Relaxed structures from a DFT study of the asymmetric 48.9° grain boundary (1 -4 0)/(-10 -2 7) (Σ51) in CsCl-type RuAl

They can include metastable forms and reference structures, such as a clean host or a free molecule. Learned potentials proposed many of the starting structures, and made any amorphous part.

A form of the boundary (121 Al and 121 Ru atoms), relaxed in r2SCAN:
242
Lattice="8.9491 0 0.0073 0 12.2994 0.0052 -1.8626 3.4209 29.9177" pbc="T T T"
Al 7.455 0.009 0.007
Ru 2.99 7.589 0.35
Ru -0.003 7.588 0.354
Ru 5.964 7.586 0.36
Al 1.493 2.903 0.724
Al 4.464 2.896 0.724
Al 7.467 2.894 0.718
Ru -0.007 10.492 1.089
Ru 2.989 10.493 1.087
Ru 5.966 10.5 1.094
Al 1.491 5.788 1.449
Al 4.471 5.79 1.461
Al 7.461 5.794 1.457
Ru 0.014 1.08 1.802
Ru 2.976 1.083 1.801
Ru 5.965 1.091 1.817
Al 1.496 8.664 2.127
Al 4.479 8.673 2.156
Al 7.449 8.671 2.155
Ru 2.971 3.993 2.533
Ru 5.977 3.98 2.523
Ru -0.006 3.99 2.554
Al 1.489 11.577 2.883
Al 4.471 11.592 2.915
Al 7.466 11.606 2.912
Ru 0.015 6.865 3.273
Ru 2.972 6.872 3.267
Ru 5.964 6.878 3.267
Al 7.528 2.135 3.585
Al 1.471 2.206 3.612
Al 4.427 2.177 3.59
Ru 0.031 9.746 3.925
Ru 2.972 9.723 3.963
Ru 5.948 9.767 3.963
Al 4.492 5.088 4.313
Al 1.452 5.079 4.378
Al 7.456 5.121 4.362
Ru 2.935 12.699 4.71
Ru 0.064 12.709 4.774
Ru 5.966 12.701 4.789
Al 7.498 7.982 4.99
Al 4.487 7.949 5.067
Al 1.442 7.982 5.094
Ru 6.033 3.223 5.291
Ru -0.003 3.28 5.529
Ru 2.917 3.266 5.458
Al 7.548 10.798 5.563
Al 1.507 10.812 5.677
Al 4.329 10.809 5.696
Ru 2.909 6.152 6.143
Ru -0.084 6.266 6.324
Al 4.436 1.549 6.411
Ru 6.031 6.363 6.37
Al 7.537 1.53 6.615
Al 1.471 1.458 6.757
Al 4.64 4.329 6.864
Ru 6.115 9.082 6.883
Ru 3.059 8.935 6.969
Al 7.399 4.338 7.139
Ru -0.076 9.093 7.058
Ru 5.999 11.801 7.231
Al 1.312 4.297 7.396
Ru -0.147 11.743 7.526
Ru 1.455 7.27 8.004
Al 2.073 10.817 8.252
Ru 3.355 2.921 8.398
Al 3.255 5.592 8.568
Al 5.02 7.72 8.684
Ru 4.507 10.31 8.656
Ru -0.181 2.45 8.756
Ru 7.69 7.422 8.781
Al 4.19 12.836 8.798
Ru 5.68 5.265 8.917
Al 5.973 2.783 9.096
Al 7.12 10.016 9.125
Ru 6.833 12.751 9.26
Al 8.112 4.957 9.622
Ru 0.535 9.559 9.724
Al 0.238 12.206 9.889
Ru 1.569 4.601 10.049
Al 2.049 2.067 10.331
Al 1.02 7.087 10.311
Ru 2.614 11.802 10.429
Al 2.999 9.267 10.527
Ru 3.571 6.784 10.615
Al 4.064 4.194 10.748
Ru 4.579 1.702 10.905
Ru 5.541 8.956 10.932
Al 5.087 11.484 11.033
Al 6.074 6.441 11.162
Ru 6.564 3.875 11.34
Ru 7.534 11.112 11.495
Al 7.013 1.373 11.626
Al 8.01 8.575 11.621
Al 0.095 3.522 11.938
Ru -0.456 6.024 11.869
Ru 0.561 13.31 12.047
Al 1.041 10.738 12.165
Al 2.069 5.682 12.43
Ru 1.565 8.246 12.357
Ru 2.554 3.171 12.551
Al 3.062 12.942 12.693
Ru 3.557 10.384 12.792
Al 4.083 7.883 12.899
Ru 4.563 5.343 12.996
Al 5.06 2.814 13.184
Al 6.036 10.017 13.337
Ru 5.536 12.547 13.318
Ru 6.552 7.513 13.459
Al 7.01 4.97 13.673
Ru 7.56 2.462 13.788
Al 8.021 12.181 13.836
Ru -0.436 9.663 13.96
Al 0.071 7.15 14.15
Ru 0.57 4.622 14.251
Al 1.078 2.073 14.351
Ru 1.563 11.842 14.448
Al 2.057 9.325 14.64
Ru 2.56 6.787 14.718
Al 3.084 4.273 14.821
Ru 3.555 1.717 14.959
Al 4.027 11.46 15.097
Ru 4.551 8.946 15.2
Al 5.054 6.408 15.278
Ru 5.548 3.891 15.469
Al 6.033 13.66 15.567
Ru 6.541 11.111 15.667
Al 7.039 8.583 15.767
Ru 7.546 6.07 15.958
Al -0.91 3.552 16.081
Ru -0.45 13.271 16.13
Al 0.101 10.763 16.244
Ru 0.559 8.22 16.459
Ru 1.575 3.186 16.599
Al 1.075 5.715 16.581
Al 2.051 12.919 16.734
Ru 2.548 10.39 16.922
Al 3.028 7.85 17.019
Ru 3.554 5.349 17.126
Al 4.049 2.791 17.224
Ru 4.557 12.562 17.367
Al 5.042 10.051 17.487
Ru 5.546 7.487 17.561
Al 6.069 4.995 17.753
Ru 6.549 2.423 17.871
Ru 7.567 9.709 18.049
Al 7.016 12.21 17.979
Al -0.899 7.158 18.297
Al 0.098 14.36 18.292
Ru -0.423 4.621 18.423
Ru 0.547 11.858 18.578
Al 1.036 9.292 18.755
Al 2.023 4.249 18.884
Ru 1.57 6.777 18.986
Ru 2.532 14.031 19.013
Al 3.046 11.539 19.169
Ru 3.54 8.949 19.302
Al 4.112 6.466 19.391
Ru 4.497 3.931 19.489
Al 6.091 8.646 19.607
Al 5.062 13.666 19.586
Ru 5.542 11.132 19.869
Al 6.873 3.527 20.028
Ru 6.575 6.174 20.194
Al -1.001 10.776 20.295
Ru 0.278 2.982 20.657
Al -0.009 5.717 20.793
Al 1.138 12.95 20.821
Ru 1.431 10.467 21.001
Al 2.921 2.896 21.119
Ru -0.579 8.311 21.137
Al 2.09 8.013 21.234
Ru 7.292 13.283 21.161
Ru 2.604 5.423 21.262
Al 3.856 10.141 21.35
Ru 3.756 12.812 21.52
Al 5.038 4.916 21.666
Ru 5.655 8.463 21.914
Ru 7.258 3.99 22.391
Al 5.798 11.436 22.522
Ru 1.112 3.932 22.687
Al -0.289 11.395 22.778
Ru 7.187 6.64 22.86
Ru 4.052 6.798 22.949
Ru 0.996 6.651 23.035
Al 2.471 11.404 23.054
Al 5.64 14.275 23.161
Al -0.426 14.203 23.302
Ru 1.08 9.37 23.548
Al 2.675 14.184 23.507
Ru 7.194 9.466 23.594
Ru 4.202 9.581 23.774
Al 2.782 4.924 24.222
Al 5.604 4.921 24.24
Al -0.437 4.935 24.355
Ru 7.114 12.453 24.389
Ru 4.193 12.467 24.46
Ru 1.077 12.51 24.627
Al 5.669 7.751 24.824
Al -0.387 7.751 24.928
Al 2.624 7.784 24.85
Ru 1.144 3.032 25.129
Ru 7.047 3.024 25.143
Ru 4.176 3.034 25.208
Al 5.659 10.654 25.54
Al -0.346 10.612 25.556
Al 2.619 10.645 25.605
Ru 1.163 5.966 25.955
Ru 4.139 6.01 25.954
Ru 7.08 5.987 25.992
Al 5.64 13.527 26.306
Al -0.418 13.598 26.333
Al 2.683 13.556 26.328
Ru 7.096 8.868 26.645
Ru 1.147 8.855 26.651
Ru 4.139 8.861 26.651
Al -0.355 4.127 27.005
Al 2.64 4.141 27.003
Al 5.621 4.156 27.034
Ru 4.14 11.74 27.385
Ru 7.117 11.743 27.363
Ru 1.134 11.753 27.395
Al -0.338 7.062 27.763
Al 2.632 7.06 27.762
Al 5.615 7.069 27.791
Ru 1.146 14.642 28.101
Ru 4.135 14.65 28.117
Ru 7.097 14.653 28.116
Al -0.351 9.939 28.46
Al 2.64 9.943 28.457
Al 5.62 9.945 28.468
Ru 1.145 5.233 28.823
Ru 4.122 5.24 28.83
Ru 7.118 5.241 28.829
Al -0.356 12.839 29.2
Al 2.647 12.837 29.194
Al 5.618 12.83 29.194
Ru -1.835 8.145 29.557
Ru 1.147 8.147 29.558
Ru 4.121 8.143 29.568
Al -0.344 3.425 29.905
Al 2.612 3.421 29.918

A form of the boundary (136 Al and 136 Ru atoms), relaxed in r2SCAN:
272
Lattice="8.9491 0 0.0038 0 12.2994 0.0009 0.9995 -6.1342 33.5158" pbc="T T T"
Ru 1.49 0.001 0.008
Ru 4.475 0 0
Al 2.99 7.602 0.37
Al 5.955 7.601 0.372
Al 8.953 7.596 0.37
Ru 1.49 2.899 0.732
Ru 4.476 2.892 0.734
Ru 7.457 2.896 0.732
Al 2.983 10.492 1.083
Al 5.967 10.492 1.077
Al 8.95 10.486 1.079
Ru 1.5 5.772 1.436
Ru 4.474 5.776 1.443
Ru 7.453 5.779 1.439
Al 2.98 1.089 1.818
Al 5.976 1.084 1.813
Al 8.94 1.091 1.816
Ru 1.5 8.686 2.171
Ru 4.475 8.697 2.183
Ru 7.45 8.682 2.169
Al 2.987 3.98 2.547
Al 5.972 3.985 2.542
Al 8.944 3.979 2.539
Ru 1.486 11.581 2.887
Ru 4.476 11.575 2.893
Ru 7.462 11.573 2.884
Al 2.991 6.849 3.237
Al 8.969 6.84 3.2
Al 5.952 6.851 3.236
Ru 1.477 2.185 3.623
Ru 4.484 2.174 3.613
Ru 7.45 2.183 3.648
Al 2.977 9.795 4.008
Al 5.978 9.802 3.998
Al 8.945 9.786 3.965
Ru 1.486 5.044 4.36
Ru 4.489 5.048 4.367
Ru 7.471 5.055 4.363
Al 6.01 0.324 4.686
Al 2.954 0.364 4.684
Al 8.916 0.404 4.699
Ru 1.479 7.924 5.026
Ru 7.506 7.92 4.971
Ru 4.465 7.958 5.04
Al 2.982 3.277 5.409
Al 5.992 3.304 5.454
Al 8.919 3.291 5.495
Ru 1.427 10.918 5.797
Ru 4.466 10.854 5.94
Ru 7.501 10.911 5.878
Al 3.019 6.145 6.098
Al 6.014 6.172 6.112
Al 8.925 6.151 6.157
Ru 4.53 1.444 6.393
Ru 1.405 1.491 6.537
Ru 7.44 1.467 6.618
Al 6.1 8.951 6.586
Al 2.817 9.042 6.729
Al 8.948 9.033 6.723
Ru 1.545 4.438 7.327
Ru 7.417 4.461 7.413
Al 2.919 -0.208 7.467
Ru 4.525 4.552 7.48
Al 5.989 -0.262 7.722
Al 8.896 -0.337 7.861
Ru 1.587 7.169 7.929
Ru 4.542 7.293 7.925
Al 3.126 2.505 7.975
Ru 7.476 7.282 8.07
Al 5.895 2.547 8.234
Al 4.56 9.892 8.322
Al 8.73 2.484 8.477
Ru 7.22 9.922 8.607
Ru 8.944 5.503 9.142
Al 0.5 8.899 9.327
Ru 3.141 5.808 9.444
Ru 1.794 1.06 9.471
Ru 5.963 5.603 9.64
Al 1.696 3.675 9.704
Ru 3.017 8.543 9.726
Al 2.57 -1.293 9.891
Ru 7.194 0.613 9.887
Ru 4.163 3.417 10.017
Al 4.399 0.897 10.142
Al 5.547 8.181 10.214
Ru 5.171 -1.446 10.346
Al 6.564 3.123 10.717
Ru 7.9 7.697 10.811
Al 7.555 -1.951 10.99
Ru 8.959 2.728 11.155
Al 0.476 0.182 11.407
Al 8.374 5.214 11.386
Al 1.467 7.366 11.485
Ru 1.022 9.918 11.503
Ru 2.038 4.894 11.72
Al 2.507 2.296 11.845
Ru 3.99 7.03 11.947
Ru 3.003 -0.174 12.001
Al 3.535 9.596 12.077
Al 4.532 4.566 12.256
Ru 5.006 1.993 12.391
Ru 5.974 9.211 12.63
Al 5.473 -0.52 12.656
Al 6.443 6.705 12.727
Al 7.473 1.62 13.004
Ru 6.942 4.135 12.969
Ru 7.959 -0.882 13.155
Al 8.43 8.85 13.244
Ru 8.971 6.367 13.409
Al 0.503 3.795 13.524
Ru 0.984 1.28 13.641
Al 1.505 -1.255 13.774
Ru 2.005 8.491 13.828
Al 2.538 6.003 13.965
Ru 2.994 3.458 14.072
Al 3.5 0.927 14.255
Ru 3.986 -1.634 14.389
Al 4.473 8.127 14.406
Ru 4.995 5.623 14.541
Al 5.442 3.068 14.728
Al 6.465 -1.988 14.949
Ru 5.993 0.562 14.861
Ru 6.957 7.789 15.058
Al 7.475 5.273 15.208
Ru 7.948 2.723 15.32
Ru 8.954 -2.344 15.538
Al 8.462 0.192 15.459
Al 0.514 7.447 15.688
Ru 1.012 4.902 15.783
Al 1.499 2.372 15.915
Ru 2 -0.172 16.039
Al 2.476 -2.717 16.154
Ru 3.007 7.071 16.256
Al 3.494 4.529 16.358
Ru 3.981 2 16.53
Al 4.486 -0.522 16.66
Ru 4.981 -3.066 16.758
Al 5.477 6.69 16.856
Ru 5.982 4.168 16.986
Al 6.469 1.639 17.157
Ru 6.956 -0.903 17.26
Al 7.487 8.885 17.362
Ru 7.963 6.34 17.477
Al 8.464 3.796 17.601
Ru 8.951 1.266 17.733
Al 9.449 -1.28 17.828
Ru 1.009 8.512 17.977
Al 1.501 5.976 18.056
Ru 2.015 3.444 18.196
Al 2.488 0.895 18.308
Ru 3.005 -1.622 18.458
Al 3.498 8.155 18.567
Ru 3.97 5.605 18.655
Al 4.521 3.1 18.788
Ru 4.968 0.545 18.975
Al 5.49 -1.959 19.11
Ru 5.977 7.802 19.126
Al 6.463 5.24 19.261
Ru 6.969 2.71 19.444
Al 7.425 0.164 19.551
Ru 7.958 -2.323 19.688
Al 8.458 7.422 19.742
Ru 8.979 4.887 19.875
Al 9.46 2.372 19.992
Ru 0.992 -0.199 20.107
Al 1.533 -2.682 20.272
Ru 2.004 7.05 20.361
Ru 3.021 2.032 20.547
Al 2.49 4.548 20.512
Al 3.52 -0.537 20.788
Ru 3.989 -3.043 20.886
Al 4.49 6.687 20.86
Ru 4.956 4.175 21.125
Al 5.431 1.601 21.26
Al 6.428 -3.428 21.439
Ru 6.96 6.342 21.515
Ru 5.973 -0.863 21.569
Al 7.456 3.872 21.671
Ru 7.925 1.274 21.795
Ru 8.941 -3.75 22.013
Al 8.496 -1.198 22.031
Al 1.588 0.953 22.13
Al 9.487 5.986 22.108
Ru 1.004 3.439 22.361
Al 2.408 8.119 22.525
Ru 2.063 -1.53 22.705
Al 3.399 3.044 22.799
Ru 4.792 7.614 23.17
Al 4.416 -2.013 23.302
Al 5.564 5.27 23.374
Ru 5.8 2.75 23.499
Ru 2.769 5.554 23.628
Al 7.393 7.46 23.625
Ru 6.946 -2.375 23.79
Al 8.267 2.492 23.812
Ru 4 0.564 23.875
Ru 8.169 5.108 24.045
Ru 6.822 0.359 24.072
Al 9.463 -2.731 24.189
Ru 1.019 0.665 24.374
Ru 2.743 -3.754 24.909
Al 1.233 3.683 25.039
Al 5.403 -3.724 25.194
Al 4.068 3.621 25.282
Ru 2.487 -1.114 25.446
Al 6.837 3.662 25.54
Ru 5.421 -1.126 25.59
Ru 8.376 -1.002 25.586
Al 1.067 6.504 25.655
Al 3.974 6.43 25.793
Ru 5.438 1.616 26.036
Al 7.044 6.376 26.049
Ru 2.545 1.707 26.102
Ru 8.418 1.729 26.189
Al 1.015 -2.865 26.793
Al 7.146 -2.875 26.786
Al 3.863 -2.784 26.93
Ru 2.523 4.7 26.898
Ru 8.558 4.676 26.978
Ru 5.433 4.723 27.123
Al 1.038 0.016 27.358
Al 3.949 -0.004 27.404
Al 6.943 0.023 27.417
Ru 2.462 -4.743 27.637
Ru 5.496 -4.686 27.576
Ru 8.536 -4.75 27.718
Al 1.044 2.877 28.021
Al 3.971 2.863 28.062
Al 6.981 2.89 28.107
Ru 2.457 -1.752 28.545
Ru 5.498 -1.791 28.476
Ru 8.484 -1.756 28.49
Al 1.047 5.763 28.817
Al 3.953 5.844 28.83
Al 7.009 5.803 28.831
Ru 5.474 1.119 29.149
Ru 2.492 1.113 29.152
Ru 8.477 1.123 29.155
Al 3.985 -3.634 29.517
Al 6.986 -3.628 29.507
Al 1.018 -3.618 29.55
Ru 2.513 3.984 29.867
Ru 5.479 3.994 29.902
Ru 8.486 3.983 29.892
Al 0.994 -0.672 30.316
Al 4.011 -0.684 30.28
Al 6.972 -0.682 30.279
Ru 2.501 -5.405 30.632
Ru 5.487 -5.408 30.623
Ru 8.477 -5.414 30.628
Al 1.019 2.189 30.977
Al 3.991 2.183 30.974
Al 6.976 2.188 30.969
Ru 2.513 -2.515 31.347
Ru 5.488 -2.53 31.333
Ru 8.463 -2.519 31.344
Al 1.023 5.077 31.699
Al 3.987 5.083 31.702
Al 6.983 5.079 31.698
Ru 2.51 0.389 32.076
Ru 5.489 0.392 32.073
Ru 8.463 0.396 32.08
Al 1.013 -4.319 32.437
Al 3.996 -4.324 32.439
Al 6.98 -4.325 32.433
Ru 2.506 3.271 32.784
Ru 5.487 3.276 32.782
Ru 8.473 3.268 32.784
Al 1.01 -1.428 33.146
Al 4.008 -1.433 33.144
Al 6.973 -1.434 33.146
Ru 8.473 -6.133 33.507

A form of the boundary (126 Al and 126 Ru atoms), relaxed in r2SCAN:
252
Lattice="8.9491 0 0.0071 0 12.2994 0.0103 3.1794 -4.1097 31.1133" pbc="T T T"
Al 2.97 1.433 0.339
Al 5.971 1.442 0.355
Al 8.955 1.443 0.353
Ru 1.493 9.043 0.72
Ru 4.479 9.043 0.722
Ru 7.457 9.038 0.727
Al 5.963 4.345 1.094
Al 8.959 4.341 1.089
Al 2.972 4.352 1.09
Ru 1.49 11.936 1.46
Ru 4.474 11.944 1.454
Ru 7.467 11.948 1.467
Al 2.975 7.232 1.794
Al 5.961 7.228 1.808
Al 8.964 7.231 1.801
Ru 4.456 2.527 2.148
Ru 1.508 2.521 2.162
Ru 7.46 2.532 2.159
Al 2.984 10.134 2.528
Al 5.976 10.125 2.526
Al 8.95 10.124 2.528
Ru 1.491 5.44 2.921
Ru 4.449 5.443 2.894
Ru 7.469 5.434 2.891
Al 2.976 0.72 3.271
Al 5.962 0.73 3.259
Al 8.974 0.737 3.276
Ru 1.511 8.307 3.622
Ru 4.459 8.304 3.609
Ru 7.472 8.302 3.6
Al 5.904 3.637 3.93
Al 9.024 3.602 3.938
Al 2.957 3.625 3.991
Ru 1.478 11.209 4.35
Ru 4.505 11.184 4.342
Ru 7.459 11.215 4.368
Al 5.982 6.54 4.684
Al 8.948 6.572 4.742
Al 2.934 6.532 4.758
Ru 4.455 1.828 5.049
Ru 7.472 1.889 5.043
Ru 1.506 1.831 5.161
Al 6.022 9.335 5.337
Al 8.989 9.386 5.33
Al 2.922 9.432 5.42
Ru 7.516 4.671 5.665
Ru 4.411 4.744 5.789
Ru 1.448 4.721 5.88
Al 2.994 -0.098 6.018
Al 6.061 0.076 6.118
Al 8.893 0.064 6.062
Ru 4.407 7.653 6.531
Al 5.957 2.984 6.73
Ru 1.445 7.73 6.711
Ru 7.514 7.785 6.753
Al 8.952 2.856 7
Al 2.869 3.029 7.062
Ru 4.701 10.401 7.131
Al 6.092 5.755 7.238
Ru 7.592 10.415 7.269
Ru 1.248 10.555 7.439
Al 8.896 5.776 7.508
Ru 4.388 1.163 7.667
Al 2.808 5.719 7.725
Ru 1.442 0.825 7.917
Ru 2.987 8.864 8.336
Al 3.416 -0.68 8.726
Ru 4.836 4.232 8.728
Ru 6.105 -0.58 8.93
Al 4.7 6.996 8.947
Ru 1.288 3.905 9.111
Al 6.488 9.08 9.122
Al 5.895 1.951 9.235
Ru 9.163 8.776 9.207
Ru 7.152 6.61 9.286
Ru 8.297 1.616 9.409
Al 7.541 4.085 9.432
Al 8.575 -0.921 9.539
Al 9.604 6.314 9.993
Al 1.688 1.251 10.307
Ru 1.93 10.837 10.268
Ru 3.077 5.901 10.418
Al 2.548 8.39 10.634
Ru 4.13 0.796 10.699
Al 3.561 3.346 10.663
Al 4.581 10.579 10.884
Ru 5.085 8.091 11.023
Al 5.578 5.512 11.085
Al 6.635 0.482 11.341
Ru 6.107 3.043 11.299
Ru 7.075 10.257 11.339
Al 7.596 7.752 11.54
Al 8.607 2.66 11.746
Ru 8.077 5.188 11.682
Ru 9.067 0.122 11.929
Al 9.491 9.853 12.084
Ru 10.021 7.332 12.225
Al 1.601 4.823 12.275
Al 2.6 -0.241 12.537
Ru 2.117 2.319 12.453
Ru 3.087 9.549 12.711
Al 3.578 6.983 12.8
Ru 4.071 4.469 12.893
Al 4.601 1.923 13.027
Ru 5.097 -0.593 13.129
Al 5.604 9.201 13.272
Ru 6.074 6.653 13.37
Al 6.585 4.138 13.539
Ru 7.096 1.587 13.626
Al 7.562 -0.97 13.72
Ru 8.054 8.795 13.856
Al 8.539 6.257 14.014
Ru 9.072 3.723 14.076
Al 9.555 1.2 14.238
Ru 10.045 -1.318 14.343
Al 1.59 8.453 14.501
Ru 2.091 5.921 14.588
Ru 3.097 0.862 14.82
Al 2.606 3.409 14.75
Al 3.596 -1.656 14.975
Ru 4.095 8.096 15.077
Al 4.579 5.555 15.183
Ru 5.091 3.022 15.303
Al 5.582 0.495 15.428
Ru 6.077 -2.042 15.557
Al 6.571 7.721 15.686
Ru 7.062 5.194 15.811
Al 7.574 2.661 15.931
Ru 8.058 0.12 16.037
Al 8.557 9.872 16.139
Ru 9.056 7.354 16.294
Al 9.547 4.807 16.364
Ru 10.062 2.294 16.527
Al 10.563 -0.238 16.613
Ru 2.108 9.534 16.772
Al 2.598 7.016 16.876
Ru 3.081 4.493 17.038
Al 3.614 1.959 17.1
Ru 4.099 -0.579 17.258
Al 4.591 9.186 17.394
Ru 5.057 6.629 17.488
Al 5.568 4.078 17.575
Ru 6.079 1.563 17.744
Al 6.549 -0.985 17.842
Ru 7.056 8.809 17.985
Al 7.552 6.293 18.087
Ru 8.082 3.746 18.221
Al 8.575 1.233 18.315
Ru 9.066 -1.333 18.403
Al 9.553 8.457 18.577
Ru 10.036 5.897 18.661
Al 10.552 3.393 18.839
Ru 2.132 0.884 18.889
Al 2.662 -1.637 19.03
Ru 3.086 8.094 19.185
Ru 4.076 3.028 19.433
Al 3.546 5.556 19.368
Al 4.557 0.464 19.574
Ru 5.078 -2.042 19.775
Ru 6.046 5.173 19.815
Al 5.518 7.734 19.773
Al 6.575 2.704 20.03
Ru 7.068 0.125 20.091
Al 7.572 -2.364 20.23
Ru 8.023 7.419 20.416
Al 9.605 -0.174 20.48
Al 8.592 4.87 20.452
Ru 9.076 2.315 20.697
Ru 10.223 -2.621 20.847
Al 10.465 6.964 20.807
Al 2.549 1.902 21.121
Al 3.578 9.137 21.576
Al 4.612 4.131 21.682
Ru 3.856 6.6 21.705
Ru 5.001 1.606 21.829
Ru 2.99 -0.56 21.907
Al 6.258 6.265 21.879
Al 5.665 -0.864 21.992
Ru 10.865 4.311 22.003
Al 7.453 1.219 22.167
Ru 6.048 8.796 22.184
Ru 7.317 3.984 22.386
Al 8.737 8.896 22.388
Ru 9.166 -0.649 22.779
Ru 10.711 7.391 23.197
Al 9.345 2.497 23.389
Ru 7.765 7.053 23.447
Al 3.257 2.44 23.606
Ru 10.905 -2.339 23.675
Ru 4.561 -2.199 23.845
Al 6.061 2.461 23.876
Ru 7.452 -2.185 23.984
Al 9.284 5.186 24.053
Al 3.201 5.36 24.114
Ru 4.639 0.431 24.361
Ru 10.708 0.486 24.403
Al 6.196 5.231 24.385
Ru 7.746 0.563 24.583
Al 6.092 8.139 24.997
Al 3.26 8.152 25.052
Al 9.159 8.314 25.096
Ru 10.705 3.495 25.234
Ru 7.742 3.471 25.325
Ru 4.637 3.545 25.449
Al 9.231 -1.216 25.694
Al 3.164 -1.17 25.784
Al 6.131 -1.119 25.777
Ru 10.647 6.385 25.953
Ru 4.681 6.326 26.072
Ru 7.698 6.388 26.065
Al 3.205 1.644 26.372
Al 6.171 1.676 26.43
Al 9.219 1.683 26.356
Ru 4.694 -2.999 26.746
Ru 7.648 -2.968 26.772
Ru 10.675 -2.993 26.765
Al 9.197 4.591 27.123
Al 3.129 4.614 27.176
Al 6.249 4.579 27.184
Ru 4.681 -0.086 27.514
Ru 7.694 -0.088 27.505
Ru 10.642 -0.091 27.492
Al 3.179 7.479 27.838
Al 9.177 7.496 27.844
Al 6.191 7.486 27.855
Ru 4.684 2.782 28.223
Ru 7.704 2.773 28.22
Ru 10.663 2.776 28.194
Al 3.203 -1.908 28.586
Al 6.177 -1.909 28.588
Al 9.169 -1.918 28.586
Ru 4.693 5.684 28.955
Ru 7.698 5.689 28.966
Ru 10.645 5.695 28.952
Al 3.189 0.985 29.313
Al 6.192 0.988 29.306
Al 9.178 0.983 29.321
Ru 4.686 -3.732 29.647
Ru 7.679 -3.728 29.66
Ru 10.663 -3.72 29.655
Al 3.194 3.875 30.025
Al 6.19 3.871 30.02
Al 9.182 3.864 30.024
Ru 4.696 -0.822 30.387
Ru 7.675 -0.827 30.392
Ru 10.66 -0.828 30.395
Al 3.198 6.773 30.762
Al 6.183 6.774 30.759
Al 9.183 6.783 30.775
Ru 7.654 2.04 31.113
Ru 10.638 2.039 31.12
Ru 4.695 2.067 31.107
